Relaxed structures from a DFT study of atomic H adsorbed on Al/Ni-terminated NiAl(110) precovered with 4.3 CN per nm²

They can include metastable forms and reference structures, such as a clean host or a free molecule. Learned potentials proposed many of the starting structures, and made any amorphous part.

A slab (Al32C4HN4Ni32), relaxed in rev-vdW-DF2 with the first 32 atoms held:
73
Lattice="9.9787 0 0 -3.3262 9.408 0 0 0 22.5" pbc="T T F"
Ni 0 0 6
Al 2.495 0 6
Ni 4.989 0 6
Al 7.484 0 6
Al -0.832 2.352 6
Ni 1.663 2.352 6
Al 4.158 2.352 6
Ni 6.652 2.352 6
Ni -1.663 4.704 6
Al 0.832 4.704 6
Ni 3.326 4.704 6
Al 5.821 4.704 6
Al -2.495 7.056 6
Ni 0 7.056 6
Al 2.495 7.056 6
Ni 4.989 7.056 6
Al 0.832 1.176 8.037
Ni 3.326 1.176 8.037
Al 5.821 1.176 8.037
Ni 8.316 1.176 8.037
Ni 0 3.528 8.037
Al 2.495 3.528 8.037
Ni 4.989 3.528 8.037
Al 7.484 3.528 8.037
Al -0.832 5.88 8.037
Ni 1.663 5.88 8.037
Al 4.158 5.88 8.037
Ni 6.653 5.88 8.037
Ni -1.663 8.232 8.037
Al 0.832 8.232 8.037
Ni 3.326 8.232 8.037
Al 5.821 8.232 8.037
Al 7.497 0.022 9.977
Al 4.152 2.361 10.036
Al 9.135 2.352 10.037
Al 0.824 4.724 10.036
Al 5.789 4.71 10.024
Al 7.468 7.051 10.035
Al -0.807 9.399 10.024
Ni 0.018 0.025 10.101
Ni 1.649 2.337 10.084
Ni 6.669 2.382 10.108
Ni 3.313 4.739 10.128
Al 2.472 7.046 10.051
Ni 4.957 7.043 10.072
Ni 1.658 9.382 10.072
Ni 8.309 4.71 10.162
Ni -0.023 7.058 10.175
Ni 0.026 3.546 11.934
Ni 3.392 8.338 11.932
Ni 8.228 1.077 12.027
Ni 3.325 1.219 11.995
Ni 5.013 3.483 12.045
Ni 6.606 5.89 11.98
Ni -1.749 8.282 11.997
Al 0.88 1.172 12.129
Al 5.77 1.186 12.068
Al 2.533 3.506 12.099
Ni 1.671 5.82 12.081
Al 5.83 8.205 12.068
Al 7.422 3.565 12.151
Al -0.992 5.964 12.238
Al 4.043 6.013 12.196
Al 1.007 8.177 12.156
H 4.38 9.161 13.003
C -0.719 8.965 13.333
C -0.405 2.068 13.361
C 5.38 4.674 13.385
N 8.583 2.782 13.514
C 0.682 5.696 13.62
N 0.365 9.223 13.833
N 5.273 5.78 13.889
N -0.351 5.721 14.226

A slab (Al32C4HN4Ni32), relaxed in rev-vdW-DF2 with the first 32 atoms held:
73
Lattice="9.9787 0 0 -3.3262 9.408 0 0 0 22.5" pbc="T T F"
Ni 0 0 6
Al 2.495 0 6
Ni 4.989 0 6
Al 7.484 0 6
Al -0.832 2.352 6
Ni 1.663 2.352 6
Al 4.158 2.352 6
Ni 6.652 2.352 6
Ni -1.663 4.704 6
Al 0.832 4.704 6
Ni 3.326 4.704 6
Al 5.821 4.704 6
Al -2.495 7.056 6
Ni 0 7.056 6
Al 2.495 7.056 6
Ni 4.989 7.056 6
Al 0.832 1.176 8.037
Ni 3.326 1.176 8.037
Al 5.821 1.176 8.037
Ni 8.316 1.176 8.037
Ni 0 3.528 8.037
Al 2.495 3.528 8.037
Ni 4.989 3.528 8.037
Al 7.484 3.528 8.037
Al -0.832 5.88 8.037
Ni 1.663 5.88 8.037
Al 4.158 5.88 8.037
Ni 6.653 5.88 8.037
Ni -1.663 8.232 8.037
Al 0.832 8.232 8.037
Ni 3.326 8.232 8.037
Al 5.821 8.232 8.037
Al 9.144 2.343 10.04
Al 4.155 2.355 10.016
Al 0.839 4.699 10.018
Al 5.828 4.706 10.022
Al -2.489 7.053 10.013
Al 2.502 7.063 10.04
Al -0.831 9.401 10.022
Al 4.161 9.406 10
Ni -0.003 0.01 10.13
Ni 5.005 0.003 10.118
Ni 1.66 2.335 10.112
Ni 6.655 2.335 10.118
Ni -1.651 4.703 10.108
Ni 3.342 4.712 10.11
Ni 0.005 7.045 10.108
Ni 4.978 7.055 10.129
Ni 3.315 1.135 11.972
Ni 8.273 1.076 12.024
Ni 0.045 3.556 11.973
Ni 5.024 3.552 11.972
Ni 1.652 5.828 11.973
Ni 6.667 5.841 11.974
Ni -1.622 8.232 11.974
Ni 3.406 8.304 12.023
Al 5.839 1.162 12.128
Al 2.449 3.561 12.122
Al 7.444 3.561 12.12
Al 5.828 8.227 12.104
Al 0.787 8.259 12.121
Al 0.912 1.112 12.169
Al -0.743 5.817 12.166
Al 4.246 5.825 12.169
H 7.246 0.167 13.018
C 8.749 2.659 13.349
C 2.074 7.33 13.35
C 3.733 2.652 13.365
C 7.081 7.341 13.397
N -0.237 1.961 13.567
N 4.725 1.952 13.584
N -1.902 6.638 13.582
N 3.063 6.626 13.566

A slab (Al32C4HN4Ni32), relaxed in rev-vdW-DF2 with the first 32 atoms held:
73
Lattice="9.9787 0 0 -3.3262 9.408 0 0 0 22.5" pbc="T T F"
Ni 0 0 6
Al 2.495 0 6
Ni 4.989 0 6
Al 7.484 0 6
Al -0.832 2.352 6
Ni 1.663 2.352 6
Al 4.158 2.352 6
Ni 6.652 2.352 6
Ni -1.663 4.704 6
Al 0.832 4.704 6
Ni 3.326 4.704 6
Al 5.821 4.704 6
Al -2.495 7.056 6
Ni 0 7.056 6
Al 2.495 7.056 6
Ni 4.989 7.056 6
Al 0.832 1.176 8.037
Ni 3.326 1.176 8.037
Al 5.821 1.176 8.037
Ni 8.316 1.176 8.037
Ni 0 3.528 8.037
Al 2.495 3.528 8.037
Ni 4.989 3.528 8.037
Al 7.484 3.528 8.037
Al -0.832 5.88 8.037
Ni 1.663 5.88 8.037
Al 4.158 5.88 8.037
Ni 6.653 5.88 8.037
Ni -1.663 8.232 8.037
Al 0.832 8.232 8.037
Ni 3.326 8.232 8.037
Al 5.821 8.232 8.037
Al 4.157 2.338 10.036
Al -0.825 2.352 10.022
Al 0.835 4.708 10.04
Al 5.819 4.694 10.015
Al 2.499 7.047 9.998
Al -2.486 7.06 10.025
Al -0.817 9.405 10.027
Al 4.164 9.404 10.039
Ni 6.654 2.343 10.114
Ni 1.673 2.364 10.084
Ni -1.662 4.715 10.104
Ni 3.312 4.696 10.143
Ni 0.007 7.047 10.12
Ni 4.985 7.052 10.12
Ni -3.317 9.388 10.087
Ni 1.689 9.399 10.137
Ni 3.301 1.206 12.008
Ni 8.364 1.216 11.978
Ni -0.015 3.492 11.979
Ni 4.959 3.494 11.976
Ni 6.663 5.913 11.959
Ni 1.714 5.953 12.015
Ni 3.283 8.152 12.004
Ni -1.713 8.276 12.045
Al 0.802 1.2 12.077
Al 7.564 3.489 12.13
Al 4.152 5.886 12.125
Al -0.919 5.956 12.138
Al 0.867 8.218 12.095
Al 5.879 8.204 12.142
Al 5.748 1.229 12.168
Al 2.533 3.456 12.189
H 2.712 6.91 12.996
C 6.262 4.39 13.362
C 0.363 5.025 13.366
C -0.717 8.97 13.415
C 4.586 9.126 13.365
N 6.93 0.436 13.542
N 1.357 4.322 13.554
N 5.276 5.1 13.578
N 0.364 9.26 13.893

A slab (Al32C4HN4Ni32), relaxed in rev-vdW-DF2 with the first 32 atoms held:
73
Lattice="9.9787 0 0 -3.3262 9.408 0 0 0 22.5" pbc="T T F"
Ni 0 0 6
Al 2.495 0 6
Ni 4.989 0 6
Al 7.484 0 6
Al -0.832 2.352 6
Ni 1.663 2.352 6
Al 4.158 2.352 6
Ni 6.652 2.352 6
Ni -1.663 4.704 6
Al 0.832 4.704 6
Ni 3.326 4.704 6
Al 5.821 4.704 6
Al -2.495 7.056 6
Ni 0 7.056 6
Al 2.495 7.056 6
Ni 4.989 7.056 6
Al 0.832 1.176 8.037
Ni 3.326 1.176 8.037
Al 5.821 1.176 8.037
Ni 8.316 1.176 8.037
Ni 0 3.528 8.037
Al 2.495 3.528 8.037
Ni 4.989 3.528 8.037
Al 7.484 3.528 8.037
Al -0.832 5.88 8.037
Ni 1.663 5.88 8.037
Al 4.158 5.88 8.037
Ni 6.653 5.88 8.037
Ni -1.663 8.232 8.037
Al 0.832 8.232 8.037
Ni 3.326 8.232 8.037
Al 5.821 8.232 8.037
Al 9.137 2.322 10.026
Al 4.168 2.373 10.006
Al 0.828 4.734 10.042
Al 5.817 4.702 10.006
Al -2.48 7.049 10.033
Ni 4.99 7.069 10.008
Al -0.823 9.38 10.038
Al 4.163 9.407 9.989
Ni 4.967 0.002 10.126
Ni 6.672 2.346 10.143
Ni 1.66 2.356 10.12
Ni -1.635 4.687 10.129
Ni 3.31 4.718 10.11
Al 2.495 7.06 10.05
Ni 6.654 9.383 10.127
Ni 0 7.055 10.198
Ni 3.319 1.222 11.906
Ni -0.012 3.505 11.912
Ni 6.592 5.866 11.931
Ni 8.253 1.031 12.02
Ni 5.005 3.626 11.968
Ni -1.734 8.24 12.05
Ni 3.413 8.271 11.971
Al 0.87 1.118 12.106
Al 5.848 1.135 12.117
Al 2.443 3.585 12.13
Ni 1.773 5.877 12.054
Al 5.843 8.134 12.137
Al 7.388 3.603 12.191
Al -1 5.923 12.231
Al 4.189 5.938 12.152
Al 0.999 8.194 12.23
H 4.377 9.159 13.016
C 4.605 2.089 13.348
C -0.39 2.034 13.356
N 3.56 2.721 13.52
N 8.563 2.703 13.483
C 0.753 5.538 13.533
C -0.734 8.538 13.552
N -0.291 5.47 14.121
N 0.301 8.617 14.151

A slab (Al32C4HN4Ni32), relaxed in rev-vdW-DF2 with the first 32 atoms held:
73
Lattice="9.9787 0 0 -3.3262 9.408 0 0 0 22.5" pbc="T T F"
Ni 0 0 6
Al 2.495 0 6
Ni 4.989 0 6
Al 7.484 0 6
Al -0.832 2.352 6
Ni 1.663 2.352 6
Al 4.158 2.352 6
Ni 6.652 2.352 6
Ni -1.663 4.704 6
Al 0.832 4.704 6
Ni 3.326 4.704 6
Al 5.821 4.704 6
Al -2.495 7.056 6
Ni 0 7.056 6
Al 2.495 7.056 6
Ni 4.989 7.056 6
Al 0.832 1.176 8.037
Ni 3.326 1.176 8.037
Al 5.821 1.176 8.037
Ni 8.316 1.176 8.037
Ni 0 3.528 8.037
Al 2.495 3.528 8.037
Ni 4.989 3.528 8.037
Al 7.484 3.528 8.037
Al -0.832 5.88 8.037
Ni 1.663 5.88 8.037
Al 4.158 5.88 8.037
Ni 6.653 5.88 8.037
Ni -1.663 8.232 8.037
Al 0.832 8.232 8.037
Ni 3.326 8.232 8.037
Al 5.821 8.232 8.037
Al 2.495 0.006 10.013
Al 4.158 2.347 10.025
Al 9.143 2.355 10.019
Al 0.838 4.712 10.039
Al 5.823 4.696 10.016
Al -2.491 7.057 10.02
Al 2.494 7.056 9.999
Al 4.154 9.399 10.04
Ni 0.001 0 10.106
Ni 6.649 2.342 10.115
Ni 1.657 2.356 10.115
Ni -1.661 4.716 10.105
Ni 3.321 4.717 10.131
Ni 0.005 7.05 10.117
Ni 4.982 7.05 10.118
Ni 1.679 9.4 10.133
Ni 3.32 1.21 11.976
Ni 8.338 1.22 11.972
Ni -0.026 3.491 11.97
Ni 4.963 3.499 11.976
Ni 6.667 5.91 11.969
Ni 1.721 5.962 12.02
Ni -1.693 8.228 11.969
Ni 3.256 8.152 12.022
Al 2.539 3.493 12.141
Al 7.557 3.491 12.134
Al -0.911 5.941 12.148
Al 4.157 5.891 12.129
Al 0.836 8.216 12.109
Al 5.875 8.197 12.121
Al 0.756 1.216 12.153
Al 5.744 1.225 12.169
H 2.716 6.904 13.016
C 6.257 4.389 13.37
C 0.383 5.001 13.363
C -0.413 9.115 13.399
C 4.591 9.126 13.352
N 1.92 0.413 13.578
N 6.929 0.422 13.565
N 1.364 4.282 13.558
N 5.27 5.096 13.586

A slab (Al32C4N4Ni32), relaxed in rev-vdW-DF2 with the first 32 atoms held:
72
Lattice="9.9787 0 0 -3.3262 9.408 0 0 0 22.5" pbc="T T F"
Ni 0 0 6
Al 2.495 0 6
Ni 4.989 0 6
Al 7.484 0 6
Al -0.832 2.352 6
Ni 1.663 2.352 6
Al 4.158 2.352 6
Ni 6.652 2.352 6
Ni -1.663 4.704 6
Al 0.832 4.704 6
Ni 3.326 4.704 6
Al 5.821 4.704 6
Al -2.495 7.056 6
Ni 0 7.056 6
Al 2.495 7.056 6
Ni 4.989 7.056 6
Al 0.832 1.176 8.037
Ni 3.326 1.176 8.037
Al 5.821 1.176 8.037
Ni 8.316 1.176 8.037
Ni 0 3.528 8.037
Al 2.495 3.528 8.037
Ni 4.989 3.528 8.037
Al 7.484 3.528 8.037
Al -0.832 5.88 8.037
Ni 1.663 5.88 8.037
Al 4.158 5.88 8.037
Ni 6.653 5.88 8.037
Ni -1.663 8.232 8.037
Al 0.832 8.232 8.037
Ni 3.326 8.232 8.037
Al 5.821 8.232 8.037
Al -0.827 2.349 10.014
Al 4.163 2.349 10.013
Al 0.838 4.699 10.027
Al 5.827 4.7 10.027
Al -2.49 7.053 10.013
Al 2.5 7.053 10.013
Al -0.825 9.404 10.027
Al 4.164 9.404 10.027
Ni 0.011 0.001 10.111
Ni 5.001 0.001 10.111
Ni 1.665 2.341 10.112
Ni 6.654 2.34 10.111
Ni -1.651 4.706 10.11
Ni 3.338 4.705 10.11
Ni 0.002 7.045 10.111
Ni 4.991 7.045 10.111
Ni 3.337 1.15 11.97
Ni 8.325 1.15 11.971
Ni 0.028 3.527 11.97
Ni 5.017 3.526 11.97
Ni 1.674 5.855 11.97
Ni 6.663 5.854 11.97
Ni -1.636 8.231 11.97
Ni 3.353 8.23 11.97
Al 2.441 3.566 12.129
Al 7.43 3.566 12.129
Al 0.778 8.27 12.13
Al 5.767 8.27 12.13
Al 0.923 1.111 12.169
Al 5.912 1.111 12.168
Al -0.74 5.815 12.168
Al 4.249 5.815 12.168
C 3.731 2.654 13.375
C 8.721 2.655 13.374
C 2.068 7.357 13.375
C 7.058 7.358 13.375
N 4.729 1.95 13.559
N -0.26 1.951 13.559
N -1.923 6.653 13.559
N 3.064 6.651 13.559
